Relaxed surfaces of YMnGe (Pnma)

Miller indices refer to the conventional cell with roughly a = 7.1 Å, b = 4.1 Å, c = 8.2 Å. A slab's termination, or an adsorbate's site, needn't be the most stable one. Unless it was free, the lattice is the bulk crystal's, which may come from another functional.

A (101) slab (8 Ge, 8 Mn and 8 Y atoms, net moment 1.7 μB), relaxed in r2SCAN:
24
Lattice="4.1361 0 0 0 10.8632 0 0 0 24.3638" pbc="T T F"
Y 3.102 4.404 7.779
Ge 1.034 6.589 7.806
Y 1.034 9.515 7.87
Mn 3.102 0.997 8.619
Ge 1.034 2.53 8.808
Mn 3.102 7.188 9.163
Mn 1.034 5.191 9.997
Ge 3.102 9.727 10.025
Mn 1.034 0.447 10.5
Y 3.102 2.913 11.088
Ge 3.102 5.879 11.447
Y 1.034 8.052 11.421
Ge 1.034 1.823 12.916
Y 3.102 10.512 12.943
Y 1.034 4.789 13.275
Mn 3.102 7.254 13.864
Ge 1.034 8.837 14.339
Mn 3.102 2.511 14.367
Mn 1.034 0.514 15.201
Ge 3.102 5.171 15.556
Mn 1.034 6.704 15.745
Y 3.102 9.049 16.494
Ge 3.102 1.112 16.558
Y 1.034 3.297 16.585

A (101) slab with H added as an adsorbate (16 Ge, 1 H, 16 Mn and 16 Y atoms, net moment 2.4 μB), relaxed in r2SCAN with the first 24 atoms held:
49
Lattice="8.2722 0 0 0 10.8632 0 0 0 24.3638" pbc="T T F"
Y 3.102 4.404 6.529
Y 7.238 4.404 6.529
Ge 1.034 6.589 6.556
Ge 5.17 6.589 6.556
Y 1.034 9.515 6.62
Y 5.17 9.515 6.62
Mn 3.102 0.997 7.369
Mn 7.238 0.997 7.369
Ge 1.034 2.53 7.558
Ge 5.17 2.53 7.558
Mn 3.102 7.188 7.913
Mn 7.238 7.188 7.913
Mn 1.034 5.191 8.747
Mn 5.17 5.191 8.747
Ge 3.102 9.727 8.775
Ge 7.238 9.727 8.775
Mn 1.034 0.447 9.25
Mn 5.17 0.447 9.25
Y 3.102 2.913 9.838
Y 7.238 2.913 9.838
Ge 3.102 5.879 10.197
Ge 7.238 5.879 10.197
Y 1.034 8.052 10.171
Y 5.17 8.052 10.171
Ge 1.034 1.824 11.673
Ge 5.17 1.82 11.665
Y 3.106 10.506 11.695
Y 7.234 10.506 11.695
Y 1.034 4.806 12.05
Y 5.17 4.789 12.028
Mn 3.104 7.243 12.616
Mn 7.237 7.243 12.616
Mn 3.104 2.506 13.116
Mn 7.236 2.506 13.116
Ge 1.034 8.787 13.057
Ge 5.17 8.823 13.106
Mn 5.17 0.503 13.949
Mn 1.034 0.463 13.956
Ge 3.105 5.162 14.31
Ge 7.235 5.161 14.31
Mn 5.17 6.703 14.517
Mn 1.034 6.677 14.583
Y 3.024 9.036 15.244
Y 7.316 9.035 15.245
Ge 3.1 1.093 15.299
Ge 7.241 1.093 15.299
Y 1.034 3.265 15.322
Y 5.17 3.281 15.336
H 1.034 7.964 15.968

A (101) slab with N added as an adsorbate (16 Ge, 16 Mn, 1 N and 16 Y atoms, net moment 3.3 μB), relaxed in r2SCAN with the first 24 atoms held:
49
Lattice="8.2722 0 0 0 10.8632 0 0 0 24.3638" pbc="T T F"
Y 3.102 4.404 6.529
Y 7.238 4.404 6.529
Ge 1.034 6.589 6.556
Ge 5.17 6.589 6.556
Y 1.034 9.515 6.62
Y 5.17 9.515 6.62
Mn 3.102 0.997 7.369
Mn 7.238 0.997 7.369
Ge 1.034 2.53 7.558
Ge 5.17 2.53 7.558
Mn 3.102 7.188 7.913
Mn 7.238 7.188 7.913
Mn 1.034 5.191 8.747
Mn 5.17 5.191 8.747
Ge 3.102 9.727 8.775
Ge 7.238 9.727 8.775
Mn 1.034 0.447 9.25
Mn 5.17 0.447 9.25
Y 3.102 2.913 9.838
Y 7.238 2.913 9.838
Ge 3.102 5.879 10.197
Ge 7.238 5.879 10.197
Y 1.034 8.052 10.171
Y 5.17 8.052 10.171
Ge 1.034 1.829 11.67
Ge 5.17 1.818 11.683
Y 3.117 10.494 11.728
Y 7.223 10.494 11.728
Y 5.17 4.787 12.024
Y 1.034 4.805 12.057
Mn 3.109 7.247 12.656
Mn 7.231 7.247 12.656
Ge 1.034 8.782 12.956
Mn 3.099 2.515 13.124
Mn 7.241 2.515 13.124
Ge 5.17 8.793 13.133
Mn 1.034 0.493 13.933
Mn 5.17 0.483 13.989
Ge 3.104 5.116 14.275
Ge 7.237 5.116 14.275
Mn 5.17 6.652 14.51
Mn 1.034 6.669 14.69
Ge 3.086 1.124 15.308
Ge 7.254 1.124 15.308
Y 1.034 3.265 15.365
Y 5.17 3.261 15.354
Y 2.898 9 15.411
Y 7.442 9 15.411
N 1.034 8.111 15.943

A (101) slab (16 Ge, 16 Mn and 16 Y atoms, net moment 3.5 μB), relaxed in r2SCAN with the first 24 atoms held:
48
Lattice="8.2722 0 0 0 10.8632 0 0 0 24.3638" pbc="T T F"
Y 3.102 4.404 6.529
Y 7.238 4.404 6.529
Ge 1.034 6.589 6.556
Ge 5.17 6.589 6.556
Y 1.034 9.515 6.62
Y 5.17 9.515 6.62
Mn 3.102 0.997 7.369
Mn 7.238 0.997 7.369
Ge 1.034 2.53 7.558
Ge 5.17 2.53 7.558
Mn 3.102 7.188 7.913
Mn 7.238 7.188 7.913
Mn 1.034 5.191 8.747
Mn 5.17 5.191 8.747
Ge 3.102 9.727 8.775
Ge 7.238 9.727 8.775
Mn 1.034 0.447 9.25
Mn 5.17 0.447 9.25
Y 3.102 2.913 9.838
Y 7.238 2.913 9.838
Ge 3.102 5.879 10.197
Ge 7.238 5.879 10.197
Y 1.034 8.052 10.171
Y 5.17 8.052 10.171
Ge 1.034 1.82 11.669
Ge 5.17 1.822 11.668
Y 3.103 10.509 11.693
Y 7.237 10.509 11.693
Y 1.034 4.787 12.024
Y 5.17 4.789 12.023
Mn 3.101 7.253 12.619
Mn 7.239 7.253 12.619
Mn 3.104 2.511 13.117
Mn 7.237 2.511 13.117
Ge 1.034 8.832 13.095
Ge 5.17 8.834 13.089
Mn 1.034 0.504 13.95
Mn 5.17 0.511 13.951
Ge 3.103 5.163 14.302
Ge 7.237 5.163 14.302
Mn 1.034 6.694 14.496
Mn 5.17 6.698 14.491
Y 3.102 9.039 15.245
Y 7.239 9.039 15.245
Ge 3.101 1.107 15.306
Ge 7.239 1.107 15.306
Y 1.034 3.292 15.339
Y 5.17 3.293 15.336
